Relaxed structures from a DFT study of the fcc Rh(111) / 12.4 Cl atoms per nm² / fcc Rh(111) junction

They can include metastable forms and reference structures, such as a clean host or a free molecule. Learned potentials proposed many of the starting structures, and made any amorphous part.

The stack (Cl7Rh90), relaxed in r2SCAN under constraints:
97
Lattice="8.0623 0 0 -4.0312 6.9822 0 0 0 39" pbc="T T F"
Rh 0 1.552 6.5
Rh 2.687 1.552 6.5
Rh 5.375 1.552 6.5
Rh -1.344 3.879 6.5
Rh 1.344 3.879 6.5
Rh 4.031 3.879 6.5
Rh -2.687 6.206 6.5
Rh 0 6.206 6.5
Rh 2.687 6.206 6.5
Rh 1.344 0.776 8.694
Rh 4.031 0.776 8.694
Rh 6.719 0.776 8.694
Rh 0 3.103 8.694
Rh 2.687 3.103 8.694
Rh 5.375 3.103 8.694
Rh -1.344 5.431 8.694
Rh 1.344 5.431 8.694
Rh 4.031 5.431 8.694
Rh 2.688 -0.001 10.845
Rh -1.343 2.327 10.845
Rh 2.688 4.655 10.845
Rh 1.345 2.326 10.88
Rh 4.031 2.326 10.88
Rh -2.687 4.653 10.88
Rh 0 4.653 10.88
Rh 1.345 6.981 10.88
Rh 4.031 6.981 10.88
Rh 0.013 1.544 13.072
Rh 5.364 1.544 13.072
Rh 2.688 1.565 13.07
Rh -1.343 3.893 13.07
Rh 1.333 3.872 13.071
Rh 4.044 3.872 13.072
Rh -2.698 6.199 13.072
Rh 0.012 6.199 13.072
Rh 2.688 6.22 13.07
Rh 1.331 0.782 15.225
Rh 4.047 0.783 15.224
Rh 6.72 0.759 15.223
Rh 0.016 3.111 15.223
Rh 2.689 3.086 15.223
Rh 5.362 3.111 15.223
Rh -1.343 5.414 15.224
Rh 1.331 5.438 15.223
Rh 4.046 5.438 15.224
Cl -1.335 2.332 17.094
Cl 2.685 4.649 17.095
Cl -1.339 6.979 17.101
Cl 1.665 0.949 20.5
Cl 6.173 2.002 20.508
Cl 3.003 5.385 20.508
Cl -0.415 5.102 20.668
Rh -0.452 1.988 22.519
Rh 2.263 2.015 22.504
Rh 4.948 1.983 22.507
Rh 3.636 4.326 22.505
Rh 2.299 6.628 22.519
Rh -3.093 6.692 22.517
Rh -1.78 4.343 22.557
Rh 0.924 4.3 22.556
Rh -0.391 6.663 22.556
Rh 0.919 1.234 24.677
Rh 3.618 1.224 24.652
Rh 6.298 1.207 24.679
Rh -0.415 3.543 24.709
Rh 2.274 3.546 24.652
Rh 4.956 3.551 24.651
Rh -1.764 5.881 24.707
Rh 0.934 5.879 24.707
Rh 3.632 5.881 24.678
Rh 2.273 0.441 26.896
Rh 7.648 0.448 26.867
Rh 4.958 0.454 26.872
Rh 0.937 2.774 26.871
Rh 3.617 2.774 26.895
Rh 6.309 2.777 26.895
Rh -0.415 5.102 26.89
Rh 2.269 5.105 26.894
Rh 4.955 5.097 26.871
Rh -0.414 1.998 29.057
Rh 2.273 1.998 29.057
Rh 4.961 1.998 29.057
Rh -1.758 4.325 29.057
Rh 0.93 4.325 29.057
Rh 3.617 4.325 29.057
Rh -3.102 6.653 29.057
Rh -0.414 6.653 29.057
Rh 2.273 6.653 29.057
Rh 0.93 1.222 31.252
Rh 3.617 1.222 31.252
Rh 6.304 1.222 31.252
Rh -0.414 3.549 31.252
Rh 2.273 3.549 31.252
Rh 4.961 3.549 31.252
Rh -1.758 5.877 31.252
Rh 0.93 5.877 31.252
Rh 3.617 5.877 31.252

The stack (Cl7Rh91), relaxed in r2SCAN under constraints:
98
Lattice="8.0623 0 0 -4.0312 6.9822 0 0 0 39" pbc="T T F"
Rh 0 1.552 6.5
Rh 2.687 1.552 6.5
Rh 5.375 1.552 6.5
Rh -1.344 3.879 6.5
Rh 1.344 3.879 6.5
Rh 4.031 3.879 6.5
Rh -2.687 6.206 6.5
Rh 0 6.206 6.5
Rh 2.687 6.206 6.5
Rh 1.344 0.776 8.694
Rh 4.031 0.776 8.694
Rh 6.719 0.776 8.694
Rh 0 3.103 8.694
Rh 2.687 3.103 8.694
Rh 5.375 3.103 8.694
Rh -1.344 5.431 8.694
Rh 1.344 5.431 8.694
Rh 4.031 5.431 8.694
Rh 5.375 0 10.844
Rh 1.344 2.328 10.845
Rh 4.032 2.326 10.879
Rh 6.718 2.326 10.879
Rh -2.687 4.654 10.852
Rh 0.001 4.654 10.879
Rh 2.687 4.654 10.879
Rh -4.031 6.981 10.879
Rh -1.344 6.981 10.879
Rh -0.012 1.544 13.07
Rh 2.7 1.545 13.069
Rh 5.375 1.566 13.07
Rh -1.332 3.873 13.069
Rh 1.344 3.893 13.068
Rh 4.02 3.873 13.069
Rh -2.687 6.22 13.067
Rh -0.011 6.2 13.071
Rh 2.699 6.2 13.071
Rh 1.344 0.759 15.216
Rh 4.015 0.785 15.223
Rh 6.734 0.785 15.224
Rh -0.015 3.111 15.216
Rh 2.702 3.112 15.215
Rh 5.375 3.088 15.225
Rh -1.329 5.439 15.225
Rh 1.344 5.412 15.223
Rh 4.017 5.438 15.225
Cl 5.373 0.001 17.095
Cl 1.344 2.32 17.132
Cl -2.682 4.658 17.098
Cl 2.509 0.254 19.702
Rh 1.343 2.293 19.667
Cl 0.168 4.327 19.705
Cl 7.382 1.126 19.974
Cl 3.384 3.464 19.962
Rh -0.036 4.604 22.038
Rh -1.375 6.925 22.036
Rh 3.993 2.276 22.087
Rh 6.659 2.256 22.083
Rh 2.654 4.595 22.089
Rh 5.36 4.61 22.133
Rh 1.301 6.921 22.137
Rh 3.971 6.913 22.082
Rh 1.312 2.27 22.184
Rh 3.991 0.731 24.225
Rh 5.36 3.045 24.241
Rh -1.367 5.38 24.229
Rh 1.316 5.363 24.227
Rh 4.006 5.391 24.239
Rh 1.311 0.709 24.269
Rh 6.686 0.719 24.276
Rh -0.041 3.053 24.267
Rh 2.661 3.052 24.293
Rh 2.661 1.487 26.446
Rh 5.339 1.496 26.447
Rh 1.308 3.829 26.446
Rh -0.042 6.143 26.445
Rh 2.654 6.145 26.447
Rh -0.037 1.492 26.455
Rh -1.385 3.82 26.458
Rh 3.999 3.822 26.471
Rh -2.726 6.143 26.458
Rh 1.309 2.267 28.629
Rh 3.997 2.267 28.629
Rh 6.684 2.267 28.629
Rh -0.035 4.595 28.629
Rh 2.653 4.595 28.629
Rh 5.34 4.595 28.629
Rh -1.378 6.922 28.629
Rh 1.309 6.922 28.629
Rh 3.997 6.922 28.629
Rh 1.309 0.716 30.823
Rh 3.997 0.716 30.823
Rh 6.684 0.716 30.823
Rh -0.035 3.043 30.823
Rh 2.653 3.043 30.823
Rh 5.34 3.043 30.823
Rh -1.378 5.371 30.823
Rh 1.309 5.371 30.823
Rh 3.997 5.371 30.823

The stack (Cl7Rh90), relaxed in r2SCAN under constraints:
97
Lattice="8.0623 0 0 -4.0312 6.9822 0 0 0 39" pbc="T T F"
Rh 0 1.552 6.5
Rh 2.687 1.552 6.5
Rh 5.375 1.552 6.5
Rh -1.344 3.879 6.5
Rh 1.344 3.879 6.5
Rh 4.031 3.879 6.5
Rh -2.687 6.206 6.5
Rh 0 6.206 6.5
Rh 2.687 6.206 6.5
Rh 1.344 0.776 8.694
Rh 4.031 0.776 8.694
Rh 6.719 0.776 8.694
Rh 0 3.103 8.694
Rh 2.687 3.103 8.694
Rh 5.375 3.103 8.694
Rh -1.344 5.431 8.694
Rh 1.344 5.431 8.694
Rh 4.031 5.431 8.694
Rh 0.005 0.004 10.882
Rh 5.375 -0.001 10.862
Rh 1.343 2.327 10.858
Rh 4.023 2.327 10.882
Rh 6.714 2.324 10.857
Rh 0.002 4.647 10.881
Rh 2.687 4.66 10.857
Rh 5.375 4.653 10.886
Rh -1.34 6.979 10.858
Rh 5.375 1.559 13.044
Rh -0.006 6.205 13.045
Rh 2.692 6.203 13.046
Rh 0.002 1.551 13.102
Rh 2.685 1.556 13.101
Rh -1.339 3.894 13.075
Rh 1.341 3.877 13.102
Rh 4.04 3.867 13.077
Rh -2.704 6.203 13.075
Rh 1.322 0.776 15.247
Rh 4.035 0.803 15.196
Rh 6.738 0.759 15.197
Rh 5.411 3.114 15.237
Rh 1.318 5.421 15.197
Rh 4.021 5.392 15.237
Rh -1.372 5.456 15.234
Rh 0.009 3.119 15.251
Rh 2.695 3.087 15.251
Cl 5.371 -0.001 17.08
Cl -2.073 6.697 17.239
Cl -1.219 3.093 17.252
Cl 3.286 4.159 17.254
Cl 2.02 0.055 20.656
Cl 0.093 4.062 20.722
Cl 6.623 0.322 20.772
Rh 2.766 1.135 22.623
Rh 5.398 1.155 22.647
Rh -1.299 3.472 22.63
Rh 1.418 3.462 22.627
Rh -2.621 5.78 22.628
Rh 2.754 5.762 22.649
Rh 0.047 1.145 22.678
Rh 4.085 3.462 22.66
Rh 0.065 5.768 22.662
Rh 1.399 1.91 24.78
Rh 4.084 1.903 24.772
Rh 6.768 1.917 24.813
Rh 0.056 4.234 24.841
Rh 2.738 4.242 24.776
Rh 5.436 4.245 24.769
Rh -1.279 6.563 24.817
Rh 1.388 6.562 24.818
Rh 4.089 6.562 24.825
Rh 1.398 0.355 27.003
Rh 4.085 0.364 26.989
Rh 6.773 0.354 27.009
Rh 0.057 2.676 26.998
Rh 2.743 2.683 27.019
Rh 5.434 2.681 27.013
Rh -1.297 5.007 26.995
Rh 1.408 5.006 26.997
Rh 4.087 5.006 27.003
Rh 0.056 1.13 29.18
Rh 2.743 1.13 29.18
Rh 5.431 1.13 29.18
Rh -1.288 3.458 29.18
Rh 1.4 3.458 29.18
Rh 4.087 3.458 29.18
Rh -2.632 5.785 29.18
Rh 0.056 5.785 29.18
Rh 2.743 5.785 29.18
Rh 1.4 1.906 31.375
Rh 4.087 1.906 31.375
Rh 6.775 1.906 31.375
Rh 0.056 4.234 31.375
Rh 2.743 4.234 31.375
Rh 5.431 4.234 31.375
Rh -1.288 6.561 31.375
Rh 1.4 6.561 31.375
Rh 4.087 6.561 31.375

The stack (Cl7Rh89), relaxed in r2SCAN under constraints:
96
Lattice="8.0623 0 0 -4.0312 6.9822 0 0 0 39" pbc="T T F"
Rh 0 1.552 6.5
Rh 2.687 1.552 6.5
Rh 5.375 1.552 6.5
Rh -1.344 3.879 6.5
Rh 1.344 3.879 6.5
Rh 4.031 3.879 6.5
Rh -2.687 6.206 6.5
Rh 0 6.206 6.5
Rh 2.687 6.206 6.5
Rh 1.344 0.776 8.694
Rh 4.031 0.776 8.694
Rh 6.719 0.776 8.694
Rh 0 3.103 8.694
Rh 2.687 3.103 8.694
Rh 5.375 3.103 8.694
Rh -1.344 5.431 8.694
Rh 1.344 5.431 8.694
Rh 4.031 5.431 8.694
Rh -1.344 2.328 10.854
Rh 1.338 2.323 10.876
Rh 4.037 2.323 10.878
Rh -2.687 4.653 10.869
Rh -0.002 4.654 10.869
Rh 2.687 4.66 10.879
Rh -4.03 6.98 10.853
Rh -1.345 6.979 10.869
Rh 1.341 6.981 10.854
Rh 2.684 1.543 13.049
Rh -0.013 1.543 13.101
Rh 5.384 1.547 13.104
Rh -1.347 3.904 13.075
Rh 1.335 3.881 13.051
Rh 4.035 3.883 13.053
Rh -2.67 6.193 13.077
Rh -0.023 6.195 13.074
Rh 2.684 6.217 13.103
Rh 1.345 0.772 15.192
Rh 4.023 0.772 15.19
Rh -0.01 3.104 15.184
Rh 2.683 3.1 15.198
Rh 5.371 3.11 15.193
Rh 1.334 5.426 15.189
Rh 4.031 5.426 15.192
Rh 6.715 0.772 15.272
Cl 2.689 0.635 17.131
Cl 0.44 4.379 17.103
Cl 4.847 4.364 17.132
Cl 6.702 0.748 17.543
Cl 1.113 0.281 20.289
Cl 5.144 2.608 20.288
Cl 1.136 4.957 20.298
Rh 5.15 1.044 22.153
Rh -0.238 1.067 22.152
Rh 2.475 1.065 22.151
Rh -1.555 3.393 22.151
Rh 1.12 3.371 22.153
Rh 3.793 3.393 22.152
Rh -2.912 5.698 22.153
Rh -0.238 5.722 22.154
Rh 2.479 5.722 22.157
Rh 1.119 1.848 24.307
Rh 3.794 1.827 24.305
Rh 6.505 1.827 24.305
Rh -0.237 4.155 24.305
Rh 2.474 4.155 24.306
Rh 5.15 4.175 24.307
Rh -1.558 6.482 24.306
Rh 1.119 6.502 24.309
Rh 3.796 6.483 24.307
Rh 1.119 0.282 26.535
Rh 3.806 0.28 26.497
Rh 6.493 0.28 26.497
Rh -0.225 2.608 26.497
Rh 2.461 2.608 26.497
Rh 5.149 2.609 26.534
Rh -1.57 4.935 26.497
Rh 1.118 4.936 26.534
Rh 3.806 4.935 26.497
Rh -0.226 1.057 28.684
Rh 2.461 1.057 28.684
Rh 5.149 1.057 28.684
Rh -1.57 3.384 28.684
Rh 1.118 3.384 28.684
Rh 3.805 3.384 28.684
Rh -2.913 5.711 28.684
Rh -0.226 5.711 28.684
Rh 2.461 5.711 28.684
Rh 1.118 1.832 30.878
Rh 3.805 1.832 30.878
Rh 6.493 1.832 30.878
Rh -0.226 4.16 30.878
Rh 2.461 4.16 30.878
Rh 5.149 4.16 30.878
Rh -1.57 6.487 30.878
Rh 1.118 6.487 30.878
Rh 3.805 6.487 30.878

The stack (Cl7Rh92), relaxed in r2SCAN under constraints:
99
Lattice="8.0623 0 0 -4.0312 6.9822 0 0 0 39" pbc="T T F"
Rh 0 1.552 6.5
Rh 2.687 1.552 6.5
Rh 5.375 1.552 6.5
Rh -1.344 3.879 6.5
Rh 1.344 3.879 6.5
Rh 4.031 3.879 6.5
Rh -2.687 6.206 6.5
Rh 0 6.206 6.5
Rh 2.687 6.206 6.5
Rh 1.344 0.776 8.694
Rh 4.031 0.776 8.694
Rh 6.719 0.776 8.694
Rh 0 3.103 8.694
Rh 2.687 3.103 8.694
Rh 5.375 3.103 8.694
Rh -1.344 5.431 8.694
Rh 1.344 5.431 8.694
Rh 4.031 5.431 8.694
Rh 0.002 0.003 10.884
Rh 2.688 0 10.868
Rh 5.375 -0.001 10.864
Rh -1.343 2.332 10.88
Rh 1.341 2.328 10.855
Rh 4.031 2.322 10.872
Rh -2.684 4.657 10.872
Rh -0.001 4.651 10.871
Rh 2.681 4.654 10.875
Rh 4.032 3.876 13.027
Rh -0.004 6.202 13.037
Rh 0.008 1.554 13.118
Rh 2.684 1.553 13.088
Rh 5.384 1.563 13.052
Rh -1.334 3.874 13.108
Rh 1.341 3.878 13.099
Rh -2.695 6.204 13.064
Rh 2.698 6.205 13.057
Rh 4.026 0.782 15.187
Rh 6.741 0.789 15.22
Rh 2.685 3.099 15.219
Rh 5.383 3.111 15.23
Rh -1.351 5.435 15.216
Rh 1.329 5.413 15.205
Rh 4.03 5.417 15.208
Rh 1.342 0.761 15.259
Rh 0 3.102 15.32
Cl 5.415 0.025 17.067
Cl 4.001 3.821 17.094
Cl -2.156 6.856 17.415
Cl 0.342 3.281 17.67
Cl 3.427 6.387 19.649
Rh 1.441 0.566 19.72
Cl 3.463 1.657 19.684
Cl -2.063 4.026 19.74
Rh -0.194 2.598 19.91
Rh 1.173 1.848 21.968
Rh 3.875 1.832 21.974
Rh 6.564 1.832 22.006
Rh -0.133 4.166 22.01
Rh 2.511 4.156 22.021
Rh 5.238 4.152 21.954
Rh -1.501 6.502 22
Rh 1.166 6.483 22.04
Rh 3.833 6.462 21.962
Rh 3.883 3.39 24.13
Rh -2.862 5.715 24.129
Rh -0.166 1.055 24.159
Rh 2.522 1.066 24.175
Rh 5.198 1.065 24.166
Rh -1.51 3.385 24.184
Rh 1.184 3.39 24.168
Rh -0.178 5.722 24.154
Rh 2.525 5.717 24.165
Rh 5.207 2.616 26.347
Rh -1.498 4.946 26.349
Rh 3.871 4.949 26.349
Rh 1.178 0.291 26.351
Rh 3.865 0.29 26.39
Rh 6.561 0.287 26.354
Rh -0.16 2.622 26.36
Rh 2.518 2.615 26.352
Rh 1.185 4.949 26.379
Rh 1.181 1.841 28.535
Rh 3.868 1.841 28.535
Rh 6.556 1.841 28.535
Rh -0.163 4.168 28.535
Rh 2.525 4.168 28.535
Rh 5.212 4.168 28.535
Rh -1.507 6.495 28.535
Rh 1.181 6.495 28.535
Rh 3.868 6.495 28.535
Rh -0.163 1.065 30.73
Rh 2.525 1.065 30.73
Rh 5.212 1.065 30.73
Rh -1.507 3.392 30.73
Rh 1.181 3.392 30.73
Rh 3.868 3.392 30.73
Rh -2.85 5.72 30.73
Rh -0.163 5.72 30.73
Rh 2.525 5.72 30.73

One of the parted halves (Cl3Rh45), relaxed in r2SCAN with the first 18 atoms held:
48
Lattice="8.0623 0 0 -4.0312 6.9822 0 0 0 39" pbc="T T F"
Rh 0 1.552 6.5
Rh 2.687 1.552 6.5
Rh 5.375 1.552 6.5
Rh -1.344 3.879 6.5
Rh 1.344 3.879 6.5
Rh 4.031 3.879 6.5
Rh -2.687 6.206 6.5
Rh 0 6.206 6.5
Rh 2.687 6.206 6.5
Rh 1.344 0.776 8.694
Rh 4.031 0.776 8.694
Rh 6.719 0.776 8.694
Rh 0 3.103 8.694
Rh 2.687 3.103 8.694
Rh 5.375 3.103 8.694
Rh -1.344 5.431 8.694
Rh 1.344 5.431 8.694
Rh 4.031 5.431 8.694
Rh 2.688 0 10.846
Rh -1.343 2.328 10.846
Rh 2.688 4.655 10.846
Rh 1.344 2.326 10.881
Rh 4.031 2.326 10.881
Rh -2.687 4.654 10.881
Rh 0 4.654 10.881
Rh -4.031 6.981 10.881
Rh 1.344 6.981 10.881
Rh 0.012 1.545 13.073
Rh 5.363 1.545 13.073
Rh 2.688 1.567 13.071
Rh -1.343 3.894 13.071
Rh 1.332 3.873 13.073
Rh 4.044 3.873 13.073
Rh -2.699 6.2 13.073
Rh 0.012 6.2 13.073
Rh 2.688 6.221 13.071
Rh 1.33 0.785 15.224
Rh 4.046 0.784 15.224
Rh 6.719 0.76 15.224
Rh 0.015 3.112 15.225
Rh 2.688 3.088 15.224
Rh 5.361 3.112 15.225
Rh -1.343 5.415 15.224
Rh 1.33 5.44 15.224
Rh 4.046 5.439 15.225
Cl 2.688 0.002 17.105
Cl -1.344 2.33 17.105
Cl 2.688 4.657 17.105

One of the parted halves (Cl4Rh45), relaxed in r2SCAN with the first 18 atoms held:
49
Lattice="8.0623 0 0 -4.0312 6.9822 0 0 0 39" pbc="T T F"
Rh 1.348 0.766 28.384
Rh 4.036 0.766 28.384
Rh 6.723 0.766 28.384
Rh 0.005 3.093 28.384
Rh 2.692 3.093 28.384
Rh 5.379 3.093 28.384
Rh -1.339 5.421 28.384
Rh 1.348 5.421 28.384
Rh 4.036 5.421 28.384
Rh 0.005 1.542 30.578
Rh 2.692 1.542 30.578
Rh 5.379 1.542 30.578
Rh -1.339 3.869 30.578
Rh 1.348 3.869 30.578
Rh 4.036 3.869 30.578
Rh -2.683 6.196 30.578
Rh 0.005 6.196 30.578
Rh 2.692 6.196 30.578
Cl 5.504 0.76 19.836
Cl 1.945 1.831 19.833
Cl 4.657 4.373 19.832
Cl 0.006 4.649 20.003
Rh 1.359 0.75 21.83
Rh 4.076 0.778 21.843
Rh 6.737 0.782 21.829
Rh 2.686 3.055 21.843
Rh 5.354 3.122 21.841
Rh 4.018 5.421 21.829
Rh -0.018 3.085 21.881
Rh -1.331 5.448 21.883
Rh 1.372 5.405 21.882
Rh 0.005 1.541 23.978
Rh 2.704 1.53 24.002
Rh 5.387 1.559 24.003
Rh -1.342 3.868 24.033
Rh 1.356 3.867 24.033
Rh 4.023 3.867 24.002
Rh -2.683 6.202 23.979
Rh 0.007 6.204 24.035
Rh 2.699 6.196 23.977
Rh 1.349 2.323 26.222
Rh 4.037 2.317 26.192
Rh 6.727 2.31 26.198
Rh -2.678 4.642 26.22
Rh 0.006 4.645 26.217
Rh 2.699 4.649 26.197
Rh -1.346 6.973 26.197
Rh 1.345 6.97 26.221
Rh 4.036 6.972 26.222

One of the parted halves (Cl3Rh44), relaxed in r2SCAN with the first 18 atoms held:
47
Lattice="8.0623 0 0 -4.0312 6.9822 0 0 0 39" pbc="T T F"
Rh 0 1.552 6.5
Rh 2.687 1.552 6.5
Rh 5.375 1.552 6.5
Rh -1.344 3.879 6.5
Rh 1.344 3.879 6.5
Rh 4.031 3.879 6.5
Rh -2.687 6.206 6.5
Rh 0 6.206 6.5
Rh 2.687 6.206 6.5
Rh 1.344 0.776 8.694
Rh 4.031 0.776 8.694
Rh 6.719 0.776 8.694
Rh 0 3.103 8.694
Rh 2.687 3.103 8.694
Rh 5.375 3.103 8.694
Rh -1.344 5.431 8.694
Rh 1.344 5.431 8.694
Rh 4.031 5.431 8.694
Rh 2.687 0.001 10.848
Rh 0.001 4.654 10.848
Rh 5.374 4.655 10.848
Rh -1.344 2.337 10.882
Rh 1.346 2.328 10.875
Rh 4.028 2.329 10.875
Rh 2.687 4.651 10.875
Rh -4.021 6.976 10.882
Rh 1.334 6.976 10.882
Rh 0.007 1.558 13.051
Rh 2.687 1.583 13.09
Rh 5.366 1.558 13.052
Rh -1.344 3.883 13.09
Rh 1.367 3.866 13.089
Rh 4.007 3.866 13.089
Rh -2.685 6.206 13.093
Rh -0.003 6.206 13.093
Rh 2.687 6.197 13.051
Rh 1.344 0.765 15.207
Rh 4.029 0.765 15.207
Rh 6.718 0.775 15.2
Rh -0.014 3.112 15.208
Rh 5.388 3.111 15.208
Rh -1.345 5.43 15.186
Rh 1.328 5.438 15.21
Rh 4.045 5.44 15.211
Cl 0.85 2.046 17.121
Cl 4.526 2.044 17.122
Cl 2.687 5.241 17.123

One of the parted halves (Cl4Rh46), relaxed in r2SCAN with the first 18 atoms held:
50
Lattice="8.0623 0 0 -4.0312 6.9822 0 0 0 39" pbc="T T F"
Rh 1.348 0.766 28.384
Rh 4.036 0.766 28.384
Rh 6.723 0.766 28.384
Rh 0.005 3.093 28.384
Rh 2.692 3.093 28.384
Rh 5.379 3.093 28.384
Rh -1.339 5.421 28.384
Rh 1.348 5.421 28.384
Rh 4.036 5.421 28.384
Rh 0.005 1.542 30.578
Rh 2.692 1.542 30.578
Rh 5.379 1.542 30.578
Rh -1.339 3.869 30.578
Rh 1.348 3.869 30.578
Rh 4.036 3.869 30.578
Rh -2.683 6.196 30.578
Rh 0.005 6.196 30.578
Rh 2.692 6.196 30.578
Rh 4.006 0.783 19.443
Cl 5.173 2.805 19.445
Cl -1.182 5.739 19.444
Cl 1.977 1.948 19.692
Cl 1.989 6.608 19.709
Rh 1.348 0.773 21.837
Rh 6.748 0.754 21.833
Rh 2.687 3.092 21.839
Rh 5.379 3.102 21.789
Rh -1.346 5.417 21.789
Rh 1.373 5.407 21.833
Rh 4.032 0.766 21.945
Rh -0.017 3.106 21.887
Rh 4.041 5.416 21.89
Rh -0.016 1.54 23.994
Rh 2.681 1.549 24.044
Rh 5.386 1.55 24.018
Rh -1.352 3.877 23.985
Rh 1.339 3.887 23.994
Rh 4.027 3.859 23.979
Rh -2.679 6.21 23.977
Rh 0.001 6.187 24.02
Rh 2.689 6.199 24.028
Rh -1.333 2.317 26.212
Rh 1.345 2.32 26.225
Rh 4.035 2.326 26.2
Rh -2.678 4.641 26.197
Rh 0.008 4.641 26.213
Rh 2.691 4.643 26.2
Rh -4.027 6.975 26.2
Rh -1.348 6.967 26.199
Rh 1.35 6.972 26.207

One of the parted halves (Cl3Rh45), relaxed in r2SCAN with the first 18 atoms held:
48
Lattice="8.0623 0 0 -4.0312 6.9822 0 0 0 39" pbc="T T F"
Rh 0 1.552 6.5
Rh 2.687 1.552 6.5
Rh 5.375 1.552 6.5
Rh -1.344 3.879 6.5
Rh 1.344 3.879 6.5
Rh 4.031 3.879 6.5
Rh -2.687 6.206 6.5
Rh 0 6.206 6.5
Rh 2.687 6.206 6.5
Rh 1.344 0.776 8.694
Rh 4.031 0.776 8.694
Rh 6.719 0.776 8.694
Rh 0 3.103 8.694
Rh 2.687 3.103 8.694
Rh 5.375 3.103 8.694
Rh -1.344 5.431 8.694
Rh 1.344 5.431 8.694
Rh 4.031 5.431 8.694
Rh 2.688 0 10.846
Rh -1.343 2.328 10.846
Rh 2.688 4.655 10.846
Rh 1.344 2.326 10.881
Rh 4.031 2.326 10.881
Rh -2.687 4.654 10.881
Rh 0 4.654 10.881
Rh 1.344 6.981 10.881
Rh 4.031 6.981 10.881
Rh 0.012 1.545 13.073
Rh 5.364 1.545 13.073
Rh 2.688 1.566 13.071
Rh -1.343 3.894 13.071
Rh 1.332 3.873 13.073
Rh 4.044 3.873 13.073
Rh -2.699 6.2 13.073
Rh 0.012 6.2 13.073
Rh 2.688 6.221 13.071
Rh 1.33 0.784 15.224
Rh 4.046 0.784 15.224
Rh 6.719 0.76 15.224
Rh 0.015 3.112 15.225
Rh 2.688 3.087 15.224
Rh 5.361 3.112 15.224
Rh -1.343 5.415 15.224
Rh 1.33 5.439 15.224
Rh 4.046 5.439 15.225
Cl 2.687 0.002 17.105
Cl -1.343 2.33 17.105
Cl 2.687 4.657 17.105

One of the parted halves (Cl4Rh45), relaxed in r2SCAN with the first 18 atoms held:
49
Lattice="8.0623 0 0 -4.0312 6.9822 0 0 0 39" pbc="T T F"
Rh 1.348 0.766 28.384
Rh 4.036 0.766 28.384
Rh 6.723 0.766 28.384
Rh 0.005 3.093 28.384
Rh 2.692 3.093 28.384
Rh 5.379 3.093 28.384
Rh -1.339 5.421 28.384
Rh 1.348 5.421 28.384
Rh 4.036 5.421 28.384
Rh 0.005 1.542 30.578
Rh 2.692 1.542 30.578
Rh 5.379 1.542 30.578
Rh -1.339 3.869 30.578
Rh 1.348 3.869 30.578
Rh 4.036 3.869 30.578
Rh -2.683 6.196 30.578
Rh 0.005 6.196 30.578
Rh 2.692 6.196 30.578
Cl 2.814 0.768 19.835
Cl -0.738 1.83 19.835
Cl 1.965 4.373 19.834
Cl -2.682 4.65 20.003
Rh 1.385 0.779 21.843
Rh 4.047 0.784 21.829
Rh 6.732 0.75 21.83
Rh -0.005 3.057 21.842
Rh 2.665 3.122 21.841
Rh 1.328 5.422 21.829
Rh 5.354 3.086 21.882
Rh -1.318 5.405 21.883
Rh 4.041 5.45 21.882
Rh 0.015 1.531 24.003
Rh 5.377 1.541 23.977
Rh 2.697 1.559 24.003
Rh -1.333 3.867 24.033
Rh 1.333 3.867 24.003
Rh 4.031 3.869 24.033
Rh -2.683 6.205 24.035
Rh 0.008 6.197 23.977
Rh 2.689 6.201 23.979
Rh -1.34 2.323 26.222
Rh 1.348 2.317 26.193
Rh 4.038 2.31 26.197
Rh -2.682 4.645 26.217
Rh 0.01 4.65 26.196
Rh 2.696 4.642 26.221
Rh -1.344 6.97 26.221
Rh 1.348 6.973 26.222
Rh 4.028 6.973 26.196

One of the parted halves (Cl4Rh45), relaxed in r2SCAN with the first 18 atoms held:
49
Lattice="8.0623 0 0 -4.0312 6.9822 0 0 0 39" pbc="T T F"
Rh 0 1.552 6.5
Rh 2.687 1.552 6.5
Rh 5.375 1.552 6.5
Rh -1.344 3.879 6.5
Rh 1.344 3.879 6.5
Rh 4.031 3.879 6.5
Rh -2.687 6.206 6.5
Rh 0 6.206 6.5
Rh 2.687 6.206 6.5
Rh 1.344 0.776 8.694
Rh 4.031 0.776 8.694
Rh 6.719 0.776 8.694
Rh 0 3.103 8.694
Rh 2.687 3.103 8.694
Rh 5.375 3.103 8.694
Rh -1.344 5.431 8.694
Rh 1.344 5.431 8.694
Rh 4.031 5.431 8.694
Rh 2.688 0.006 10.856
Rh 1.338 2.332 10.882
Rh 4.031 2.327 10.861
Rh 6.715 2.324 10.858
Rh -2.679 4.655 10.882
Rh 0.001 4.655 10.856
Rh 2.692 4.652 10.857
Rh 1.341 6.975 10.881
Rh 4.031 6.981 10.886
Rh 2.682 1.549 13.045
Rh 5.38 1.551 13.045
Rh 4.031 3.887 13.043
Rh 0.015 1.549 13.075
Rh -1.341 3.883 13.099
Rh 1.34 3.879 13.101
Rh -2.697 6.195 13.076
Rh 0.002 6.205 13.1
Rh 2.682 6.223 13.075
Rh 1.353 0.738 15.235
Rh 4.056 0.767 15.196
Rh 6.746 0.803 15.236
Rh 0.021 3.104 15.248
Rh 2.666 3.087 15.195
Rh 5.37 3.132 15.196
Rh -1.352 5.414 15.248
Rh 1.333 5.448 15.249
Rh 3.994 5.442 15.236
Cl 4.031 2.331 17.074
Cl -0.617 2.052 17.243
Cl 2.566 5.43 17.243
Cl -1.947 6.493 17.243
